Relaxed structures from a DFT study of these cases:
- (cyclopentadienyl)tris(dimethylamido)hafnium adsorbed on amorphous Si3N4 with 4.3 F and 4.3 NH per nm²
- the reaction HfCp(NMe2)3 → Hf(C5H5)(NMe2)2* + NMe2* (opening one of the surface's Si-N bonds; HfCp(NMe2)3 = (cyclopentadienyl)tris(dimethylamido)hafnium) on amorphous Si3N4 with 4.3 F and 4.3 NH per nm²
- the reaction N-H* + HfCp(NMe2)3 → N-Hf(C5H5)(NMe2)2* + HNMe2 (HfCp(NMe2)3 = (cyclopentadienyl)tris(dimethylamido)hafnium) on amorphous Si3N4 with 4.3 F and 4.3 NH per nm²
- the reaction F* + HfCp(NMe2)3 → NMe2* + Hf(C5H5)F(NMe2)2 (HfCp(NMe2)3 = (cyclopentadienyl)tris(dimethylamido)hafnium) on amorphous Si3N4 with 4.3 F and 4.3 NH per nm²

They can include metastable forms and reference structures, such as a clean host or a free molecule. Learned potentials proposed many of the starting structures, and made any amorphous part.

A slab (C11F5H41HfN44Si31), relaxed in r2SCAN+rVV10 with the first 39 atoms held:
133
Lattice="10.7284 0 0 0.5929 10.8538 0 0 0 30" pbc="T T F"
H 2.188 4.547 6
H 5.754 2.33 6.18
H 10.494 4.26 6.169
H 3.997 7.335 6.398
H 6.981 8.052 6.418
H 3.483 2.948 6.589
H 6.258 10.457 6.727
H 5.228 4.858 6.786
Si 1.007 4.578 6.898
H 1.956 8.568 7.009
H 10.335 1.802 7.178
N 3.734 6.919 7.282
Si 5.192 1.868 7.478
N 3.711 2.662 7.536
N 8.811 6.255 7.483
H 2.967 10.382 7.474
N 5.474 0.144 7.553
H 8.732 0.884 7.606
H 11.187 8.916 7.608
N 0.959 6.191 7.706
Si 7.428 7.49 7.714
N 8.138 0.096 7.828
Si 4.791 5.75 7.882
Si 2.231 7.385 7.867
N 10.335 8.554 8.019
N 1.193 3.546 8.276
Si 10.277 6.88 8.401
N 3.258 10.443 8.433
Si 10.619 2.415 8.501
N 6.178 6.616 8.522
Si 6.696 0.455 8.708
N 6.376 2.136 8.84
Si 2.89 3.427 8.774
Si 9.291 9.658 8.783
Si 8.696 4.95 8.914
N 7.897 8.588 8.904
N 9.094 3.269 8.985
N 3.942 4.813 9.137
N 2.371 7.853 9.543
Si 2.25 0.799 9.617
N 0.53 1.129 9.592
Si 3.475 9.271 9.642
Si 7.493 3.036 9.812
N 9.792 5.954 9.78
N 7.269 4.742 9.885
N 3.086 2.265 9.994
N 4.973 8.649 10.034
Si 6.635 8.922 10.04
Si 6.418 6.204 10.21
N 7.138 10.532 10.347
N 9.71 10.423 10.352
Si 3.925 5.108 10.824
N 3.382 10.564 10.811
Si 10.569 0.21 10.986
Si 1.954 7.098 11.105
N 7.066 7.582 11.063
N 5.008 6.304 11.239
N 2.296 5.362 11.268
N 7.781 2.449 11.412
Si 10.008 5.759 11.44
Si 8.447 10.3 11.527
Si 3.662 2.467 11.615
N 4.657 3.811 11.625
Si 4.651 7.951 11.645
N 11.079 7.075 11.681
N 10.493 4.129 11.823
N 0.963 9.73 11.953
N 4.728 1.263 12.205
Si 9.413 2.768 12.22
N 3.001 7.986 12.17
N 10.475 1.404 12.272
Si 1.429 4.271 12.316
Si 4.305 10.719 12.277
N 8.936 8.845 12.426
Si 6.448 1.732 12.464
N 2.218 2.756 12.543
H 4.997 4.092 12.538
N 8.701 6.016 12.523
Si 7.905 7.498 12.507
Si 10.62 8.531 12.468
N 5.232 9.292 12.604
N 7.366 0.373 12.878
Si 1.28 1.454 13.186
N 2.297 0.064 13.324
H 8.594 5.361 13.285
Si 2.214 9.23 13.268
H 5.636 9.18 13.521
F 6.302 2.754 13.68
F 8.958 3.087 13.718
F 1.399 4.988 13.756
F 7.005 7.534 13.836
H 8.007 10.802 13.792
N 0.736 8.349 13.996
H 1.004 7.367 14.1
H 9.737 0.297 14.491
H 4.49 7.418 14.51
F 0.836 1.922 14.644
H 2.874 6.725 14.633
H 10.084 6.449 14.726
N 2.963 8.83 14.998
C 3.543 7.471 15.061
H 8.692 9.101 15.077
H 4.828 9.898 15.103
C 10.171 10.727 15.471
C 3.897 9.752 15.664
H 10.204 5.069 15.81
C 9.99 6.145 15.765
C 9.269 9.68 15.784
H 3.444 10.732 15.797
H 8.935 6.284 16.059
H 3.753 7.194 16.093
Hf 0.853 8.782 16.268
N 10.885 6.89 16.636
H 4.163 9.349 16.642
C 10.192 0.291 16.674
H 0.182 1.09 16.765
C 9.319 9.455 17.174
H 8.767 8.701 17.715
C 10.263 10.349 17.724
H 2.597 6.769 17.794
N 2.089 8.816 17.941
C 10.683 6.401 17.994
H 0.304 5.364 18.092
H 3.951 7.827 18.247
H 9.613 6.402 18.255
C 2.866 7.662 18.358
H 1.397 0.006 18.477
H 0.476 7.016 18.722
C 2.462 9.931 18.789
H 3.55 10.1 18.769
H 10.531 10.411 18.766
H 2.696 7.446 19.424
H 2.195 9.745 19.842

A slab (C11F5H41HfN44Si31), relaxed in r2SCAN+rVV10 with the first 39 atoms held:
133
Lattice="10.7284 0 0 0.5929 10.8538 0 0 0 30" pbc="T T F"
H 2.188 4.547 6
H 5.754 2.33 6.18
H 10.494 4.26 6.169
H 3.997 7.335 6.398
H 6.981 8.052 6.418
H 3.483 2.948 6.589
H 6.258 10.457 6.727
H 5.228 4.858 6.786
Si 1.007 4.578 6.898
H 1.956 8.568 7.009
H 10.335 1.802 7.178
N 3.734 6.919 7.282
Si 5.192 1.868 7.478
N 3.711 2.662 7.536
N 8.811 6.255 7.483
H 2.967 10.382 7.474
N 5.474 0.144 7.553
H 8.732 0.884 7.606
H 11.187 8.916 7.608
N 0.959 6.191 7.706
Si 7.428 7.49 7.714
N 8.138 0.096 7.828
Si 4.791 5.75 7.882
Si 2.231 7.385 7.867
N 10.335 8.554 8.019
N 1.193 3.546 8.276
Si 10.277 6.88 8.401
N 3.258 10.443 8.433
Si 10.619 2.415 8.501
N 6.178 6.616 8.522
Si 6.696 0.455 8.708
N 6.376 2.136 8.84
Si 2.89 3.427 8.774
Si 9.291 9.658 8.783
Si 8.696 4.95 8.914
N 7.897 8.588 8.904
N 9.094 3.269 8.985
N 3.942 4.813 9.137
N 2.371 7.853 9.543
Si 2.269 0.801 9.617
N 0.545 1.14 9.562
Si 3.482 9.263 9.636
Si 7.495 3.033 9.817
N 9.791 5.963 9.792
N 7.269 4.74 9.884
N 3.09 2.27 10.002
N 4.98 8.643 10.027
Si 6.64 8.918 10.037
Si 6.419 6.198 10.212
N 7.106 10.532 10.346
N 9.647 10.512 10.311
Si 3.926 5.092 10.829
N 3.425 10.566 10.808
Si 10.528 0.252 10.891
Si 1.955 7.071 11.11
N 7.053 7.581 11.072
N 5.006 6.294 11.236
N 2.297 5.34 11.283
N 7.785 2.447 11.419
Si 10.011 5.754 11.46
Si 8.429 10.329 11.515
Si 3.659 2.46 11.634
Si 4.689 7.946 11.634
N 0.964 9.677 11.621
N 4.647 3.805 11.652
N 11.096 7.053 11.745
N 10.484 4.105 11.812
N 3.027 7.993 12.149
N 4.746 1.27 12.223
Si 9.417 2.741 12.229
N 10.475 1.355 12.255
Si 1.415 4.239 12.326
Si 4.373 10.71 12.266
Si 10.639 8.567 12.442
N 8.959 8.86 12.37
Si 6.463 1.75 12.492
N 8.706 6.028 12.542
Si 7.923 7.517 12.505
N 2.196 2.709 12.554
H 4.947 4.096 12.582
N 5.269 9.275 12.615
N 7.375 0.38 12.886
Si 2.13 9.36 12.867
Si 1.267 1.395 13.2
H 8.61 5.398 13.328
N 2.926 10.846 13.311
H 5.512 9.129 13.588
F 6.327 2.767 13.7
F 8.987 3.047 13.731
F 1.355 4.929 13.768
F 7.045 7.597 13.84
H 8.006 10.77 13.78
N 0.859 8.786 13.882
H 3.828 5.65 14.086
H 0.959 8.101 14.619
F 0.809 1.783 14.666
C 4.281 5.054 14.869
H 3.995 7.772 14.937
H 2.814 3.395 15.122
C 3.733 3.869 15.424
H 6.111 6.209 15.406
C 5.472 5.357 15.575
H 3.322 9.227 15.696
H 10.791 6.379 15.781
C 4.051 8.411 15.822
H 5.05 8.886 15.837
H 0.348 3.953 16.107
C 4.583 3.448 16.469
C 5.656 4.367 16.562
C 0.539 6.524 16.767
H 1.03 7.499 16.786
N 3.799 7.658 17.028
H 4.436 2.58 17.097
C 0.828 4.181 17.069
N 1.489 5.472 17.052
Hf 3.51 5.638 17.209
H 1.536 3.375 17.284
H 6.475 4.314 17.263
H 10.455 6.543 17.509
H 10.779 4.146 17.847
H 3.037 9.321 18.093
C 3.815 8.548 18.178
H 4.78 9.071 18.267
H 5.821 5.85 19.09
H 3.642 7.99 19.098
N 3.789 5.306 19.201
H 1.832 4.762 19.711
C 5.106 5.417 19.795
H 5.501 4.442 20.122
C 2.822 4.821 20.162
H 3.089 3.823 20.544
H 5.086 6.072 20.678
H 2.758 5.49 21.034

A slab (C11F5H41HfN44Si31), relaxed in r2SCAN+rVV10 with the first 39 atoms held:
133
Lattice="10.7284 0 0 0.5929 10.8538 0 0 0 30" pbc="T T F"
H 2.188 4.547 6
H 5.754 2.33 6.18
H 10.494 4.26 6.169
H 3.997 7.335 6.398
H 6.981 8.052 6.418
H 3.483 2.948 6.589
H 6.258 10.457 6.727
H 5.228 4.858 6.786
Si 1.007 4.578 6.898
H 1.956 8.568 7.009
H 10.335 1.802 7.178
N 3.734 6.919 7.282
Si 5.192 1.868 7.478
N 3.711 2.662 7.536
N 8.811 6.255 7.483
H 2.967 10.382 7.474
N 5.474 0.144 7.553
H 8.732 0.884 7.606
H 11.187 8.916 7.608
N 0.959 6.191 7.706
Si 7.428 7.49 7.714
N 8.138 0.096 7.828
Si 4.791 5.75 7.882
Si 2.231 7.385 7.867
N 10.335 8.554 8.019
N 1.193 3.546 8.276
Si 10.277 6.88 8.401
N 3.258 10.443 8.433
Si 10.619 2.415 8.501
N 6.178 6.616 8.522
Si 6.696 0.455 8.708
N 6.376 2.136 8.84
Si 2.89 3.427 8.774
Si 9.291 9.658 8.783
Si 8.696 4.95 8.914
N 7.897 8.588 8.904
N 9.094 3.269 8.985
N 3.942 4.813 9.137
N 2.371 7.853 9.543
Si 2.268 0.8 9.618
N 0.544 1.14 9.559
Si 3.48 9.264 9.639
Si 7.496 3.033 9.815
N 9.797 5.957 9.792
N 7.267 4.739 9.88
N 3.086 2.271 10.004
N 4.977 8.644 10.041
Si 6.637 8.914 10.035
Si 6.416 6.197 10.21
N 7.101 10.529 10.345
N 9.642 10.517 10.309
Si 3.923 5.096 10.828
N 3.424 10.566 10.813
Si 10.526 0.256 10.888
Si 1.953 7.073 11.111
N 7.056 7.574 11.06
N 5.004 6.294 11.24
N 2.296 5.341 11.283
N 7.787 2.453 11.419
Si 10.02 5.75 11.46
Si 8.425 10.325 11.51
Si 3.66 2.455 11.634
N 4.645 3.804 11.647
Si 4.685 7.945 11.649
N 0.961 9.672 11.596
N 11.095 7.056 11.747
N 10.5 4.109 11.838
N 4.75 1.265 12.216
Si 9.423 2.742 12.236
N 3.019 7.995 12.156
N 10.481 1.357 12.254
Si 1.433 4.244 12.349
Si 4.376 10.704 12.272
Si 10.626 8.573 12.429
N 8.945 8.854 12.362
Si 6.469 1.741 12.48
N 8.704 6.017 12.528
Si 7.915 7.504 12.496
N 2.21 2.709 12.572
H 4.985 4.099 12.557
N 5.265 9.267 12.642
N 7.391 0.385 12.879
Si 2.116 9.37 12.852
Si 1.268 1.4 13.208
H 8.623 5.401 13.326
N 2.923 10.844 13.314
H 5.473 9.115 13.627
F 6.319 2.75 13.699
F 8.978 3.043 13.735
F 1.422 4.938 13.79
F 7.017 7.543 13.81
H 7.984 10.761 13.768
N 0.828 8.83 13.866
H 5.842 5.251 14.249
F 0.801 1.779 14.671
H 0.903 8.217 14.664
H 2.869 7.083 14.945
H 5.323 0.255 15.018
H 4.245 5.463 14.991
C 5.281 5.198 15.199
H 7.871 9.489 15.198
H 5.307 4.146 15.516
H 7.879 5.761 15.558
H 2.975 9.672 15.668
C 2.905 7.463 15.956
C 5.685 10.819 16.059
H 4.024 0.119 16.208
N 5.873 6.064 16.194
C 7.516 9.315 16.225
C 2.967 8.824 16.336
N 6.075 9.458 16.346
C 7.238 5.628 16.445
H 7.843 8.305 16.49
H 5.631 0.681 16.698
H 7.269 4.559 16.701
H 8.047 10.02 16.882
C 2.909 6.678 17.136
Hf 5.166 7.771 17.097
H 2.883 5.599 17.177
H 7.685 6.185 17.27
C 3.014 8.883 17.747
C 2.974 7.556 18.243
H 3.084 9.781 18.344
N 6.143 7.65 18.882
H 6.764 9.645 19.036
H 5.642 5.618 19.085
H 3.001 7.268 19.283
C 6.726 8.736 19.638
C 6.075 6.436 19.669
H 7.076 6.114 19.994
H 7.752 8.495 19.956
H 5.466 6.564 20.577
H 6.151 8.957 20.551

A slab (C11F5H41HfN44Si31), relaxed in r2SCAN+rVV10 with the first 39 atoms held:
133
Lattice="10.7284 0 0 0.5929 10.8538 0 0 0 30" pbc="T T F"
H 2.188 4.547 6
H 5.754 2.33 6.18
H 10.494 4.26 6.169
H 3.997 7.335 6.398
H 6.981 8.052 6.418
H 3.483 2.948 6.589
H 6.258 10.457 6.727
H 5.228 4.858 6.786
Si 1.007 4.578 6.898
H 1.956 8.568 7.009
H 10.335 1.802 7.178
N 3.734 6.919 7.282
Si 5.192 1.868 7.478
N 3.711 2.662 7.536
N 8.811 6.255 7.483
H 2.967 10.382 7.474
N 5.474 0.144 7.553
H 8.732 0.884 7.606
H 11.187 8.916 7.608
N 0.959 6.191 7.706
Si 7.428 7.49 7.714
N 8.138 0.096 7.828
Si 4.791 5.75 7.882
Si 2.231 7.385 7.867
N 10.335 8.554 8.019
N 1.193 3.546 8.276
Si 10.277 6.88 8.401
N 3.258 10.443 8.433
Si 10.619 2.415 8.501
N 6.178 6.616 8.522
Si 6.696 0.455 8.708
N 6.376 2.136 8.84
Si 2.89 3.427 8.774
Si 9.291 9.658 8.783
Si 8.696 4.95 8.914
N 7.897 8.588 8.904
N 9.094 3.269 8.985
N 3.942 4.813 9.137
N 2.371 7.853 9.543
Si 2.268 0.8 9.617
N 0.543 1.138 9.562
Si 3.481 9.263 9.638
Si 7.495 3.033 9.816
N 9.796 5.957 9.791
N 7.267 4.739 9.879
N 3.089 2.269 10
N 4.978 8.642 10.032
Si 6.638 8.918 10.036
Si 6.419 6.198 10.211
N 7.104 10.532 10.349
N 9.643 10.508 10.316
Si 3.924 5.098 10.826
N 3.427 10.568 10.809
Si 10.527 0.248 10.892
Si 1.953 7.074 11.112
N 7.056 7.58 11.065
N 5.008 6.294 11.24
N 2.296 5.342 11.278
N 7.788 2.454 11.421
Si 10.015 5.749 11.459
Si 8.425 10.323 11.522
Si 3.662 2.456 11.628
N 4.647 3.805 11.64
Si 4.684 7.945 11.64
N 0.965 9.67 11.613
N 11.094 7.05 11.749
N 10.498 4.109 11.839
N 4.75 1.269 12.22
Si 9.423 2.742 12.235
N 3.024 7.997 12.151
N 10.479 1.354 12.256
Si 1.434 4.243 12.341
Si 4.374 10.709 12.267
Si 10.636 8.565 12.44
N 8.952 8.852 12.377
Si 6.467 1.748 12.488
H 4.991 4.092 12.55
N 8.686 6.006 12.515
Si 7.917 7.503 12.5
N 2.21 2.708 12.557
N 5.268 9.274 12.62
N 7.371 0.379 12.889
Si 2.124 9.362 12.872
Si 1.273 1.401 13.198
H 8.642 5.412 13.332
N 2.924 10.848 13.311
H 5.536 9.134 13.587
F 6.314 2.777 13.693
F 8.983 3.032 13.738
F 1.431 4.926 13.785
F 7.033 7.556 13.834
H 8.04 10.814 13.806
N 0.845 8.802 13.877
F 0.805 1.806 14.658
H 0.891 8.193 14.688
H 9.019 9.309 14.924
H 10.34 5.987 14.966
H 9.088 7.188 15.358
H 9.761 0.671 15.615
H 3.445 9.403 15.555
C 9.804 6.487 15.786
C 9.007 9.771 15.899
H 2.722 7.894 16.159
C 9.132 0.08 16.263
H 9.231 5.706 16.311
H 2.205 0.673 16.514
H 1.494 5.672 16.474
C 3.059 8.89 16.452
N 10.724 7.16 16.677
C 8.322 9.291 17.045
H 7.702 8.406 17.088
H 3.912 8.768 17.137
N 1.992 9.648 17.068
C 0.914 6.182 17.255
C 1.855 0.131 17.403
Hf 10.835 9.025 17.521
C 8.908 0.304 17.642
H 0.369 5.41 17.818
H 1.051 0.72 17.853
H 1.615 6.66 17.944
H 2.685 0.103 18.125
C 8.63 10.147 18.121
H 9.316 1.114 18.229
H 8.283 10.044 19.138
N 11.085 8.579 19.501
H 9.188 7.675 19.628
H 2.306 9.31 19.742
C 10.04 7.93 20.264
C 1.515 8.839 20.327
H 10.4 6.994 20.717
H 1.919 7.907 20.754
H 9.669 8.565 21.085
H 1.276 9.499 21.175

A slab (C11F5H41HfN44Si31), relaxed in r2SCAN+rVV10 with the first 39 atoms held:
133
Lattice="10.7284 0 0 0.5929 10.8538 0 0 0 30" pbc="T T F"
H 2.188 4.547 6
H 5.754 2.33 6.18
H 10.494 4.26 6.169
H 3.997 7.335 6.398
H 6.981 8.052 6.418
H 3.483 2.948 6.589
H 6.258 10.457 6.727
H 5.228 4.858 6.786
Si 1.007 4.578 6.898
H 1.956 8.568 7.009
H 10.335 1.802 7.178
N 3.734 6.919 7.282
Si 5.192 1.868 7.478
N 3.711 2.662 7.536
N 8.811 6.255 7.483
H 2.967 10.382 7.474
N 5.474 0.144 7.553
H 8.732 0.884 7.606
H 11.187 8.916 7.608
N 0.959 6.191 7.706
Si 7.428 7.49 7.714
N 8.138 0.096 7.828
Si 4.791 5.75 7.882
Si 2.231 7.385 7.867
N 10.335 8.554 8.019
N 1.193 3.546 8.276
Si 10.277 6.88 8.401
N 3.258 10.443 8.433
Si 10.619 2.415 8.501
N 6.178 6.616 8.522
Si 6.696 0.455 8.708
N 6.376 2.136 8.84
Si 2.89 3.427 8.774
Si 9.291 9.658 8.783
Si 8.696 4.95 8.914
N 7.897 8.588 8.904
N 9.094 3.269 8.985
N 3.942 4.813 9.137
N 2.371 7.853 9.543
Si 2.246 0.798 9.615
N 0.527 1.13 9.593
Si 3.472 9.271 9.646
Si 7.492 3.038 9.814
N 9.789 5.958 9.779
N 7.27 4.747 9.887
N 3.085 2.264 9.99
N 4.971 8.644 10.018
Si 6.627 8.928 10.027
Si 6.414 6.208 10.213
N 9.711 10.421 10.347
N 7.137 10.532 10.351
Si 3.929 5.103 10.825
N 3.368 10.565 10.813
Si 10.57 0.205 10.985
Si 1.97 7.102 11.107
N 7.032 7.606 11.087
N 5.008 6.3 11.242
N 2.304 5.361 11.274
N 7.775 2.448 11.414
Si 10.019 5.757 11.436
Si 8.453 10.281 11.521
Si 3.657 2.462 11.61
N 4.66 3.801 11.625
N 11.094 7.065 11.683
Si 4.681 7.957 11.654
N 10.496 4.126 11.818
N 0.965 9.727 11.951
N 4.716 1.253 12.199
Si 9.41 2.772 12.214
N 3.018 8.001 12.162
N 10.46 1.4 12.272
Si 1.432 4.27 12.316
Si 4.276 10.719 12.288
N 8.954 8.83 12.41
Si 6.432 1.715 12.452
N 2.213 2.752 12.537
H 4.993 4.084 12.541
N 8.701 6.007 12.508
Si 7.917 7.491 12.508
Si 10.635 8.522 12.466
N 5.166 9.291 12.664
N 7.289 0.307 12.868
Si 1.267 1.458 13.187
H 6.035 9.425 13.155
N 2.276 0.069 13.331
H 8.593 5.354 13.272
Si 2.221 9.224 13.281
F 6.312 2.716 13.686
F 8.953 3.084 13.713
H 7.608 0.097 13.803
F 1.395 4.981 13.758
F 7.03 7.547 13.839
N 0.741 8.34 13.996
H 1.008 7.359 14.104
H 9.789 0.285 14.482
H 4.485 7.429 14.505
F 0.82 1.948 14.637
H 2.87 6.72 14.626
H 10.093 6.44 14.717
N 2.96 8.826 15.004
C 3.539 7.464 15.057
H 8.702 9.12 15.078
H 4.845 9.829 15.072
C 10.206 10.728 15.465
C 3.922 9.736 15.653
H 10.181 5.071 15.818
C 9.983 6.15 15.758
C 9.289 9.693 15.781
H 3.493 10.728 15.775
H 8.927 6.307 16.038
H 3.749 7.182 16.088
Hf 0.87 8.778 16.271
N 10.879 6.891 16.63
H 4.178 9.339 16.635
C 10.228 0.295 16.667
H 0.227 1.085 16.754
C 9.335 9.477 17.172
H 8.772 8.733 17.717
C 10.288 10.364 17.719
H 2.586 6.746 17.794
N 2.098 8.797 17.947
C 10.664 6.409 17.989
H 10.999 5.368 18.092
H 9.593 6.425 18.245
H 3.949 7.79 18.252
C 2.863 7.634 18.361
H 2.024 10.843 18.479
H 0.462 7.019 18.718
C 2.481 9.907 18.796
H 3.572 10.06 18.781
H 10.555 10.429 18.762
H 2.69 7.416 19.427
H 2.205 9.727 19.847

A slab (C11F5H41HfN44Si31), relaxed in r2SCAN+rVV10 with the first 39 atoms held:
133
Lattice="10.7284 0 0 0.5929 10.8538 0 0 0 30" pbc="T T F"
H 2.188 4.547 6
H 5.754 2.33 6.18
H 10.494 4.26 6.169
H 3.997 7.335 6.398
H 6.981 8.052 6.418
H 3.483 2.948 6.589
H 6.258 10.457 6.727
H 5.228 4.858 6.786
Si 1.007 4.578 6.898
H 1.956 8.568 7.009
H 10.335 1.802 7.178
N 3.734 6.919 7.282
Si 5.192 1.868 7.478
N 3.711 2.662 7.536
N 8.811 6.255 7.483
H 2.967 10.382 7.474
N 5.474 0.144 7.553
H 8.732 0.884 7.606
H 11.187 8.916 7.608
N 0.959 6.191 7.706
Si 7.428 7.49 7.714
N 8.138 0.096 7.828
Si 4.791 5.75 7.882
Si 2.231 7.385 7.867
N 10.335 8.554 8.019
N 1.193 3.546 8.276
Si 10.277 6.88 8.401
N 3.258 10.443 8.433
Si 10.619 2.415 8.501
N 6.178 6.616 8.522
Si 6.696 0.455 8.708
N 6.376 2.136 8.84
Si 2.89 3.427 8.774
Si 9.291 9.658 8.783
Si 8.696 4.95 8.914
N 7.897 8.588 8.904
N 9.094 3.269 8.985
N 3.942 4.813 9.137
N 2.371 7.853 9.543
Si 2.268 0.8 9.616
N 0.543 1.139 9.562
Si 3.481 9.263 9.638
Si 7.495 3.033 9.816
N 9.796 5.957 9.791
N 7.267 4.739 9.879
N 3.09 2.268 9.999
N 4.978 8.641 10.032
Si 6.638 8.918 10.036
Si 6.419 6.198 10.211
N 7.105 10.532 10.349
N 9.643 10.508 10.316
Si 3.924 5.098 10.826
N 3.427 10.568 10.809
Si 10.527 0.248 10.892
Si 1.954 7.074 11.112
N 7.056 7.579 11.065
N 5.008 6.294 11.24
N 2.296 5.342 11.278
N 7.788 2.454 11.421
Si 10.016 5.749 11.459
Si 8.425 10.323 11.522
Si 3.663 2.456 11.627
N 4.648 3.805 11.64
Si 4.685 7.945 11.64
N 0.965 9.67 11.613
N 11.094 7.05 11.748
N 10.498 4.109 11.838
N 4.75 1.269 12.22
Si 9.423 2.742 12.234
N 3.024 7.997 12.151
N 10.479 1.354 12.256
Si 1.435 4.243 12.341
Si 4.374 10.709 12.267
Si 10.636 8.565 12.439
N 8.953 8.852 12.376
Si 6.468 1.747 12.489
H 4.992 4.091 12.549
N 8.687 6.006 12.515
Si 7.917 7.503 12.5
N 2.211 2.708 12.557
N 5.269 9.274 12.62
N 7.372 0.378 12.889
Si 2.124 9.362 12.872
Si 1.274 1.402 13.197
H 8.644 5.412 13.333
N 2.924 10.848 13.312
H 5.538 9.135 13.587
F 6.315 2.776 13.693
F 8.983 3.033 13.738
F 1.431 4.926 13.785
F 7.034 7.556 13.834
H 8.043 10.814 13.807
N 0.845 8.799 13.876
F 0.806 1.809 14.656
H 0.894 8.186 14.684
H 8.984 9.271 14.941
H 10.336 5.993 14.974
H 9.075 7.178 15.388
H 9.769 0.632 15.547
H 3.467 9.364 15.542
C 9.805 6.484 15.803
C 9 9.757 15.905
C 9.145 0.066 16.223
H 2.728 7.876 16.175
H 9.248 5.693 16.331
H 2.265 0.65 16.446
C 3.074 8.875 16.449
H 1.506 5.682 16.478
N 10.729 7.162 16.686
N 2.012 9.657 17.044
H 3.924 8.758 17.138
C 8.334 9.315 17.077
H 7.706 8.44 17.156
C 1.891 0.143 17.346
C 0.923 6.185 17.261
Hf 10.854 9.038 17.508
C 8.953 0.33 17.598
H 1.09 0.759 17.763
H 0.38 5.407 17.819
H 1.621 6.662 17.954
H 2.71 0.123 18.081
C 8.674 10.196 18.123
H 9.382 1.151 18.155
H 8.346 10.126 19.149
N 11.115 8.609 19.489
H 9.225 7.69 19.622
H 2.327 9.362 19.726
C 10.072 7.963 20.258
C 1.536 8.9 20.317
H 10.438 7.038 20.728
H 1.943 7.984 20.773
H 9.69 8.607 21.067
H 1.284 9.582 21.145

A slab (C11F5H41HfN44Si31), relaxed in r2SCAN+rVV10 with the first 39 atoms held:
133
Lattice="10.7284 0 0 0.5929 10.8538 0 0 0 30" pbc="T T F"
H 2.188 4.547 6
H 5.754 2.33 6.18
H 10.494 4.26 6.169
H 3.997 7.335 6.398
H 6.981 8.052 6.418
H 3.483 2.948 6.589
H 6.258 10.457 6.727
H 5.228 4.858 6.786
Si 1.007 4.578 6.898
H 1.956 8.568 7.009
H 10.335 1.802 7.178
N 3.734 6.919 7.282
Si 5.192 1.868 7.478
N 3.711 2.662 7.536
N 8.811 6.255 7.483
H 2.967 10.382 7.474
N 5.474 0.144 7.553
H 8.732 0.884 7.606
H 11.187 8.916 7.608
N 0.959 6.191 7.706
Si 7.428 7.49 7.714
N 8.138 0.096 7.828
Si 4.791 5.75 7.882
Si 2.231 7.385 7.867
N 10.335 8.554 8.019
N 1.193 3.546 8.276
Si 10.277 6.88 8.401
N 3.258 10.443 8.433
Si 10.619 2.415 8.501
N 6.178 6.616 8.522
Si 6.696 0.455 8.708
N 6.376 2.136 8.84
Si 2.89 3.427 8.774
Si 9.291 9.658 8.783
Si 8.696 4.95 8.914
N 7.897 8.588 8.904
N 9.094 3.269 8.985
N 3.942 4.813 9.137
N 2.371 7.853 9.543
Si 2.211 0.802 9.61
N 0.502 1.106 9.605
Si 3.458 9.271 9.635
Si 7.501 3.036 9.802
N 9.798 5.968 9.79
N 7.262 4.738 9.87
N 3.058 2.267 10
N 4.976 8.705 10.031
Si 6.644 8.924 10.025
Si 6.41 6.196 10.203
N 7.161 10.529 10.335
N 9.752 10.347 10.395
Si 3.897 5.136 10.82
N 3.303 10.553 10.817
N 7.037 7.581 11.04
Si 10.578 0.146 11.083
Si 1.911 7.128 11.126
N 4.989 6.325 11.214
N 2.277 5.398 11.292
N 7.812 2.448 11.395
Si 9.991 5.784 11.461
Si 8.445 10.277 11.538
Si 3.655 2.497 11.612
N 4.637 3.846 11.62
Si 4.676 7.974 11.617
N 10.488 4.144 11.831
N 11.062 7.099 11.784
N 4.767 1.292 12.125
N 3.008 8.044 12.1
Si 9.436 2.767 12.213
Si 4.365 10.757 12.215
N 10.52 1.412 12.274
Si 1.414 4.298 12.341
N 0.838 9.682 12.314
Si 6.48 1.76 12.434
H 4.98 4.123 12.534
N 8.625 5.991 12.478
Si 7.824 7.477 12.514
N 8.825 8.843 12.463
N 2.229 2.795 12.577
N 5.247 9.311 12.608
Si 10.471 8.419 12.776
N 7.396 0.412 12.869
Si 2.346 9.341 13.139
Si 1.312 1.473 13.207
N 2.403 0.132 13.284
H 8.641 5.425 13.316
F 6.295 2.789 13.639
H 5.325 9.145 13.606
F 8.975 3.046 13.715
H 7.819 10.725 13.702
F 1.344 4.974 13.797
F 6.828 7.425 13.764
H 3.001 6.726 14.158
N 10.521 7.895 14.402
H 0.516 7.18 14.491
F 0.834 1.811 14.687
N 2.72 8.742 14.692
H 9.004 0.038 14.827
C 2.973 7.358 15.041
H 7.75 5.03 15.053
H 9.475 5.374 15.271
H 7.175 9.792 15.436
H 3.941 7.279 15.555
H 2.498 10.61 15.641
H 2.211 6.971 15.728
C 8.504 5.374 15.777
C 9.271 10.516 15.786
H 6.136 6.237 15.932
C 2.679 9.567 15.885
C 8.004 9.966 16.109
N 8.156 6.69 16.292
Hf 9.642 8.099 16.295
H 3.639 9.503 16.419
H 8.546 4.609 16.565
H 1.901 9.213 16.566
C 6.773 6.667 16.718
H 10.784 5.419 16.832
H 6.399 7.667 16.928
H 10.482 0.004 17.03
C 10.059 10.5 16.96
C 8.017 9.621 17.483
H 1.624 5.711 17.571
C 0.552 5.943 17.649
H 6.63 6.053 17.619
N 11.054 7.38 17.602
H 7.208 9.18 18.042
C 9.284 9.951 18.006
H 2.174 7.763 18.54
H 10.919 5.506 18.592
H 1.01 9.086 18.64
C 1.105 8.002 18.651
H 9.6 9.794 19.025
H 0.8 7.642 19.645
